Relaxed structures from a DFT study of an ordered monolayer of the thiol C6H6S (R-SH → RS* + ½ H2, R = phenyl) on bare Cu(100)

They can include metastable forms, forms that only their symmetry keeps from distorting, and reference structures, such as a clean host or a free molecule. Many lattices were held, and may come from another functional. Learned potentials proposed many of the starting structures, and made any amorphous part.

A slab (12 C, 24 Cu, 10 H and 2 S atoms), relaxed in rev-vdW-DF2 with the first 12 atoms held:
48
Lattice="5.035 0 0 0 7.5525 0 0 0 30" pbc="T T F"
Cu 1.259 1.259 1
Cu 3.776 1.259 1
Cu 1.259 3.776 1
Cu 3.776 3.776 1
Cu 1.259 6.294 1
Cu 3.776 6.294 1
Cu 0 0 2.78
Cu 2.518 0 2.78
Cu 0 2.518 2.78
Cu 2.518 2.518 2.78
Cu 0 5.035 2.78
Cu 2.518 5.035 2.78
Cu 1.256 1.248 4.617
Cu 3.773 1.269 4.617
Cu 1.255 3.802 4.601
Cu 3.784 3.793 4.644
Cu 1.267 6.277 4.644
Cu 3.773 6.268 4.602
Cu 0.031 0.035 6.412
Cu 2.483 0.044 6.432
Cu 2.548 2.483 6.412
Cu 5 2.474 6.431
Cu 0 5.045 6.535
Cu 2.517 5.026 6.532
S 1.302 3.572 7.963
S 3.819 6.505 7.967
H 0.982 0.367 9.245
H 3.506 2.183 9.259
C 1.709 3.321 9.684
C 4.226 6.78 9.686
C 2.865 2.614 10.037
C 0.345 7.495 10.029
H 5.026 4.421 10.391
H 2.512 5.682 10.406
C 0.89 3.876 10.674
C 3.41 6.234 10.682
C 0.678 0.09 11.375
C 3.197 2.483 11.385
H 1.576 0.645 11.641
H 4.097 1.933 11.657
C 1.233 3.736 12.019
C 3.754 6.389 12.025
C 2.392 3.046 12.378
C 4.912 7.086 12.376
H 0.583 4.175 12.781
H 3.108 5.956 12.793
H 2.668 2.937 13.431
H 0.153 7.208 13.427

A slab (12 C, 24 Cu, 10 H and 2 S atoms), relaxed in rev-vdW-DF2 with the first 12 atoms held:
48
Lattice="-5.035 5.035 0 -2.5175 -5.035 0 0 0 30" pbc="T T F"
Cu -3.776 -1.259 1
Cu -1.259 -1.259 1
Cu -6.294 1.259 1
Cu -3.776 1.259 1
Cu -1.259 1.259 1
Cu -3.776 3.776 1
Cu -2.518 -2.517 2.78
Cu -5.035 0 2.78
Cu -2.518 0 2.78
Cu 0 0 2.78
Cu -5.035 2.518 2.78
Cu -2.518 2.518 2.78
Cu -3.773 -1.256 4.597
Cu -1.259 -1.258 4.646
Cu -6.29 1.261 4.597
Cu -3.777 1.259 4.646
Cu -1.262 1.256 4.626
Cu -3.779 3.774 4.625
Cu -0.023 -0.023 6.439
Cu -2.54 2.494 6.439
Cu -2.522 -2.525 6.465
Cu -5.04 -0.008 6.466
Cu -2.488 0.031 6.462
Cu -5.005 2.549 6.461
S -3.807 -1.284 7.935
S -6.323 1.235 7.935
H -0.583 -0.5 9.37
H -3.102 2.019 9.374
C -4.108 -1.503 9.677
C -6.626 1.013 9.676
C -2.541 -4.951 10.109
C -5.059 -2.431 10.112
H -2.652 -0.026 10.255
H -5.17 2.491 10.257
C -3.389 -0.747 10.605
C -5.907 1.768 10.606
C -0.242 -0.082 11.476
C -2.758 2.44 11.479
H -0.982 -0.808 11.81
H -3.499 1.715 11.816
C -3.617 -0.922 11.97
C -6.138 1.592 11.97
C -4.561 -1.846 12.412
C -7.081 0.666 12.411
H -3.049 -0.329 12.692
H -5.571 2.184 12.694
H -4.74 -1.983 13.482
H -7.262 0.528 13.48

A slab (12 C, 24 Cu, 10 H and 2 S atoms), relaxed in rev-vdW-DF2 with the first 12 atoms held:
48
Lattice="2.5175 7.5525 0 -5.035 0 0 0 0 30" pbc="T T F"
Cu -3.776 1.259 1
Cu -1.259 1.259 1
Cu -1.259 3.776 1
Cu 1.259 3.776 1
Cu -1.259 6.294 1
Cu 1.259 6.294 1
Cu -2.518 0 2.78
Cu 0 0 2.78
Cu -2.518 2.518 2.78
Cu 0 2.518 2.78
Cu -2.517 5.035 2.78
Cu 0 5.035 2.78
Cu -1.259 1.277 4.62
Cu 1.25 3.748 4.627
Cu -1.262 3.756 4.64
Cu 1.258 6.301 4.61
Cu -3.762 1.28 4.652
Cu -1.259 6.296 4.651
Cu -2.496 5.068 6.419
Cu -0.059 5.079 6.442
Cu -2.454 7.508 6.449
Cu 0.001 2.516 6.508
Cu -0.024 7.516 6.452
Cu -2.514 2.529 6.591
S -1.19 1.095 7.957
S 1.269 4.042 7.986
H -1.515 5.411 9.18
H -4.035 0.242 9.675
C -0.932 1.201 9.722
C -3.411 4.502 9.678
C -2.213 5.15 9.983
H -2.808 2.196 10.056
C 0.236 0.706 10.304
C -1.906 1.807 10.519
H -0.164 3.579 10.46
C 0.749 4.122 10.7
C -1.917 5.439 11.312
H -0.974 5.93 11.543
C -4.631 0.804 11.685
C -1.72 1.909 11.897
C 1.051 4.438 12.025
H -3.724 0.412 12.141
C -2.799 5.104 12.337
C -0.565 1.399 12.488
H -2.486 2.392 12.503
H 0.351 4.147 12.812
H -2.558 5.352 13.374
H -0.417 1.469 13.568

A slab (12 C, 28 Cu, 10 H and 2 S atoms), relaxed in rev-vdW-DF2 with the first 14 atoms held:
52
Lattice="-7.5525 2.5175 0 -2.5175 -5.035 0 0 0 30" pbc="T T F"
Cu -3.776 -3.776 1
Cu -8.811 -1.259 1
Cu -6.294 -1.259 1
Cu -3.776 -1.259 1
Cu -1.259 -1.259 1
Cu -6.294 1.259 1
Cu -3.776 1.259 1
Cu -7.553 -2.517 2.78
Cu -5.035 -2.518 2.78
Cu -2.518 -2.518 2.78
Cu -7.553 0 2.78
Cu -5.035 0 2.78
Cu -2.518 0 2.78
Cu 0 0 2.78
Cu -6.299 -3.761 4.599
Cu -3.78 -3.778 4.632
Cu -8.796 -1.279 4.605
Cu -3.785 -1.269 4.645
Cu -1.248 -1.247 4.642
Cu -6.301 -1.25 4.678
Cu -6.296 1.256 4.672
Cu -2.558 -2.482 6.426
Cu -2.477 -0.051 6.446
Cu -7.542 -2.519 6.538
Cu -5.011 -2.494 6.475
Cu -7.547 0.035 6.499
Cu -5.055 -0.026 6.478
Cu -0.02 -0.016 6.478
S -8.937 -1.132 7.98
S -3.729 1.16 7.966
H -1.663 -1.077 9.313
H -5.786 -0.329 9.353
C -1.679 -3.212 9.692
C -4.117 1.008 9.704
C -1.775 -1.865 10.066
C -5.197 0.208 10.105
H -9.309 -2.756 10.337
H -5.024 -2.717 10.326
C -5.874 -3.326 10.648
C -9.384 -1.711 10.642
C -2.023 -1.544 11.401
C -5.524 0.125 11.46
H -2.105 -0.496 11.691
H -6.378 -0.484 11.767
C -2.078 -3.894 11.974
C -6.211 -3.419 12
C -2.175 -2.553 12.357
C -4.775 0.829 12.408
H -5.617 -2.87 12.736
H -9.747 -2.175 12.711
H -2.373 -2.291 13.399
H -5.037 0.767 13.467

A slab (12 C, 28 Cu, 10 H and 2 S atoms), relaxed in rev-vdW-DF2 with the first 14 atoms held:
52
Lattice="-7.5525 2.5175 0 -2.5175 -5.035 0 0 0 30" pbc="T T F"
Cu -3.776 -3.776 1
Cu -8.811 -1.259 1
Cu -6.294 -1.259 1
Cu -3.776 -1.259 1
Cu -1.259 -1.259 1
Cu -6.294 1.259 1
Cu -3.776 1.259 1
Cu -7.553 -2.517 2.78
Cu -5.035 -2.518 2.78
Cu -2.518 -2.518 2.78
Cu -7.553 0 2.78
Cu -5.035 0 2.78
Cu -2.518 0 2.78
Cu 0 0 2.78
Cu -3.76 -3.781 4.645
Cu -1.257 -1.261 4.591
Cu -3.774 -1.229 4.641
Cu -3.78 1.247 4.625
Cu -6.295 1.255 4.64
Cu -8.811 -1.284 4.657
Cu -6.308 -1.237 4.657
Cu -5.036 -2.5 6.368
Cu -10.036 -2.494 6.491
Cu -7.504 -2.512 6.497
Cu -2.589 -2.54 6.462
Cu -7.545 -0.049 6.456
Cu -5.007 -0.037 6.538
Cu -2.528 0.073 6.475
S -1.291 -1.325 7.909
S -5.419 1.34 8.368
H -5.416 -2.097 8.576
C -5.644 -2.555 9.548
H -8.659 -1.247 9.451
C -6.765 -3.386 9.682
C -1.129 -1.609 9.666
H -3.64 -4.533 10.147
C -8.603 -0.404 10.145
H -3.971 -1.61 10.527
C -1.055 -0.517 10.535
C -4.844 -2.258 10.652
C -4.563 1.124 10.948
H -5.451 0.498 11.064
C -8.441 -0.619 11.514
C -5.164 -2.775 11.91
H -8.366 -1.642 11.887
C -0.897 -0.748 11.903
C -6.278 -3.608 12.05
C -8.364 0.465 12.394
H -0.842 0.105 12.583
H -4.54 -2.533 12.775
H -4.017 1.011 13.028
H -8.234 0.291 13.465

A slab (12 C, 28 Cu, 10 H and 2 S atoms), relaxed in rev-vdW-DF2 with the first 14 atoms held:
52
Lattice="-7.5525 2.5175 0 -2.5175 -5.035 0 0 0 30" pbc="T T F"
Cu -3.776 -3.776 1
Cu -8.811 -1.259 1
Cu -6.294 -1.259 1
Cu -3.776 -1.259 1
Cu -1.259 -1.259 1
Cu -6.294 1.259 1
Cu -3.776 1.259 1
Cu -7.553 -2.517 2.78
Cu -5.035 -2.518 2.78
Cu -2.518 -2.518 2.78
Cu -7.553 0 2.78
Cu -5.035 0 2.78
Cu -2.518 0 2.78
Cu 0 0 2.78
Cu -6.286 -3.768 4.644
Cu -8.821 -1.251 4.608
Cu -6.295 -1.257 4.62
Cu -3.76 -1.272 4.606
Cu -3.764 -3.781 4.664
Cu -1.273 -1.257 4.669
Cu -6.305 1.254 4.654
Cu -5.046 -2.534 6.44
Cu -5.088 0.05 6.441
Cu -7.5 -2.559 6.454
Cu -7.543 0.015 6.453
Cu -2.5 0.041 6.481
Cu -7.569 2.479 6.486
Cu -2.514 -2.529 6.573
S -3.929 -1.204 7.949
S -8.682 -1.274 7.992
H -0.984 -1.193 9.277
H -4.295 -3.501 9.685
C -4.315 -1.336 9.687
C -8.611 -0.794 9.715
H -4.392 0.808 9.95
C -1.017 -1.956 10.063
C -4.436 -2.596 10.286
H -8.685 -2.836 10.423
C -4.497 -0.167 10.435
C -8.643 -1.782 10.707
C -1.036 -1.594 11.41
C -4.737 -2.677 11.646
H -1.016 -0.536 11.681
C -4.805 -0.264 11.792
H -4.838 -3.658 12.116
C -8.651 -1.406 12.051
C -4.923 -1.516 12.401
C -8.633 -0.055 12.406
H -4.952 0.649 12.375
H -8.685 -2.178 12.825
H -5.165 -1.587 13.464
H -8.657 0.235 13.459

A slab (12 C, 32 Cu, 10 H and 2 S atoms), relaxed in rev-vdW-DF2 with the first 16 atoms held:
56
Lattice="-5.035 5.035 0 -5.035 -5.035 0 0 0 30" pbc="T T F"
Cu -3.776 -3.776 1
Cu -6.294 -1.259 1
Cu -3.776 -1.259 1
Cu -1.259 -1.259 1
Cu -6.294 1.259 1
Cu -3.776 1.259 1
Cu -1.259 1.259 1
Cu -3.776 3.776 1
Cu -5.035 -2.518 2.78
Cu -2.518 -2.518 2.78
Cu -7.553 0 2.78
Cu -5.035 0 2.78
Cu -2.518 0 2.78
Cu 0 0 2.78
Cu -5.035 2.518 2.78
Cu -2.518 2.518 2.78
Cu -3.776 -3.772 4.626
Cu -6.293 -1.259 4.627
Cu -3.779 -1.26 4.585
Cu -3.776 1.259 4.627
Cu -6.289 3.777 4.626
Cu -3.778 3.774 4.585
Cu -6.296 1.259 4.675
Cu -1.258 1.257 4.675
Cu -5.053 -5.012 6.473
Cu -5.063 -2.544 6.467
Cu -7.529 0.029 6.459
Cu -5.062 0.024 6.47
Cu -2.488 0.024 6.459
Cu -7.53 2.499 6.474
Cu -5.062 2.49 6.467
Cu -2.494 2.492 6.47
S -8.778 -1.236 7.949
S -3.755 -1.223 7.949
H -1.383 -1.278 9.584
H -8.842 1.145 9.571
C -8.581 -1 9.713
C -3.529 -1.016 9.713
H -5.639 -0.717 10.112
H -3.248 1.927 10.127
C -2.234 -1.086 10.245
C -8.654 0.298 10.237
C -4.634 -0.772 10.539
C -3.306 2.935 10.547
C -2.045 -0.905 11.615
C -8.481 0.495 11.608
C -8.171 -1.889 11.917
C -4.431 -0.595 11.909
H -1.034 -0.956 12.028
H -8.535 1.508 12.014
C -3.142 -0.66 12.449
C -8.24 -0.597 12.449
H -5.292 -0.402 12.553
H -2.946 2.289 12.568
H -2.992 -0.522 13.522
H -8.107 -0.44 13.522

A slab (12 C, 32 Cu, 10 H and 2 S atoms), relaxed in rev-vdW-DF2 with the first 16 atoms held:
56
Lattice="5.035 0 0 0 10.07 0 0 0 30" pbc="T T F"
Cu 1.259 1.259 1
Cu 3.776 1.259 1
Cu 1.259 3.776 1
Cu 3.776 3.776 1
Cu 1.259 6.294 1
Cu 3.776 6.294 1
Cu 1.259 8.811 1
Cu 3.776 8.811 1
Cu 0 0 2.78
Cu 2.518 0 2.78
Cu 0 2.518 2.78
Cu 2.518 2.518 2.78
Cu 0 5.035 2.78
Cu 2.518 5.035 2.78
Cu 0 7.553 2.78
Cu 2.518 7.553 2.78
Cu 3.777 1.265 4.624
Cu 1.257 3.775 4.62
Cu 3.779 3.771 4.588
Cu 3.776 6.3 4.624
Cu 1.256 8.81 4.62
Cu 3.777 8.806 4.588
Cu 1.259 1.259 4.676
Cu 1.259 6.294 4.676
Cu 2.486 0.031 6.44
Cu 2.488 5.066 6.439
Cu 0.02 0.022 6.457
Cu 0.036 2.483 6.463
Cu 2.496 2.494 6.472
Cu 0.022 5.057 6.458
Cu 0.032 7.519 6.462
Cu 2.493 7.529 6.473
S 3.758 3.827 7.915
S 3.755 8.863 7.916
H 0.086 0.731 9.561
C 3.585 4.238 9.648
H 0.076 5.77 9.566
C 3.587 9.276 9.649
H 2.025 2.776 9.981
H 2.023 7.821 9.989
C 4.391 0.216 10.195
C 4.382 5.252 10.197
C 2.64 3.563 10.429
C 2.642 8.605 10.434
C 4.24 0.555 11.539
C 4.224 5.589 11.541
C 2.493 3.911 11.772
C 2.502 8.955 11.777
H 4.86 1.348 11.967
H 4.838 6.385 11.971
C 3.282 4.922 12.33
C 3.298 9.962 12.332
H 1.75 3.393 12.383
H 1.759 8.441 12.393
H 3.18 0.165 13.383
H 3.158 5.195 13.38

A slab (12 C, 32 Cu, 10 H and 2 S atoms), relaxed in rev-vdW-DF2 with the first 16 atoms held:
56
Lattice="2.5175 10.07 0 -5.035 0 0 0 0 30" pbc="T T F"
Cu -3.776 1.259 1
Cu -1.259 1.259 1
Cu -3.776 3.776 1
Cu -1.259 3.776 1
Cu -1.259 6.294 1
Cu 1.259 6.294 1
Cu -1.259 8.811 1
Cu 1.259 8.811 1
Cu -2.518 0 2.78
Cu 0 0 2.78
Cu -2.518 2.518 2.78
Cu 0 2.518 2.78
Cu -2.518 5.035 2.78
Cu 0 5.035 2.78
Cu -2.518 7.553 2.78
Cu 0 7.553 2.78
Cu -1.254 1.274 4.647
Cu -3.779 3.781 4.592
Cu -1.263 3.777 4.635
Cu 1.255 6.296 4.64
Cu -1.256 8.808 4.632
Cu 1.261 8.803 4.592
Cu -3.774 1.247 4.653
Cu -1.266 6.294 4.691
Cu -5.004 0.028 6.454
Cu -2.537 0.022 6.455
Cu -2.488 2.485 6.461
Cu -0.024 2.49 6.473
Cu -2.498 5.067 6.485
Cu -0.044 5.066 6.479
Cu -2.484 7.526 6.496
Cu -0.033 7.519 6.482
S -3.775 3.782 7.913
S 1.255 8.852 7.918
H -2.881 0.527 9.566
C -3.784 3.821 9.7
C 1.266 9.171 9.678
H -2.16 5.245 9.795
H -0.37 2.39 9.875
H -2.125 7.816 10.053
C -2.165 0.017 10.219
C 0.333 3.037 10.41
C -2.879 4.653 10.371
C -2.844 8.512 10.497
C -2.154 0.261 11.593
C 0.318 3.103 11.804
C -2.905 4.709 11.764
C 2.191 8.765 11.869
H -2.87 0.972 12.013
H -2.198 5.357 12.289
H -0.406 2.5 12.358
C 1.278 9.669 12.419
C -3.825 3.939 12.483
H -2.116 8.259 12.508
H 1.282 9.862 13.495
H -3.847 3.992 13.574
